Relaxed crystal structures

Ni8Zn8CSb8 (Imm2), no spin, relaxed in r2SCAN:
{"group": "Imm2", "cell": {"a": 8.149, "b": 8.353, "c": 12.349}, "sites": [["C", "2a", 0, 0, 0.0096], ["Zn", "2a", 0, 0, 0.1686], ["Zn", "2a", 0, 0, 0.6095], ["Zn", "2b", 0, 0.5, 0.1305], ["Zn", "2b", 0, 0.5, 0.6186], ["Zn", "8e", 0.2532, 0.2457, 0.3759], ["Sb", "2a", 0, 0, 0.8362], ["Sb", "2a", 0, 0, 0.3823], ["Sb", "2b", 0, 0.5, 0.8709], ["Sb", "2b", 0, 0.5, 0.3852], ["Sb", "8e", 0.2451, 0.2543, 0.1249], ["Ni", "4c", 0.2209, 0, -0.0011], ["Ni", "4c", 0.2573, 0, 0.5002], ["Ni", "4d", 0, 0.2588, 0.2598], ["Ni", "4d", 0, 0.261, 0.7418]]}

NiZnSb (F-43m), relaxed in PBEsol:
{"group": "F-43m", "cell": {"a": 5.854}, "sites": [["Ni", "4a", 0, 0, 0], ["Zn", "4c", 0.25, 0.25, 0.25], ["Sb", "4d", 0.75, 0.75, 0.75]]}
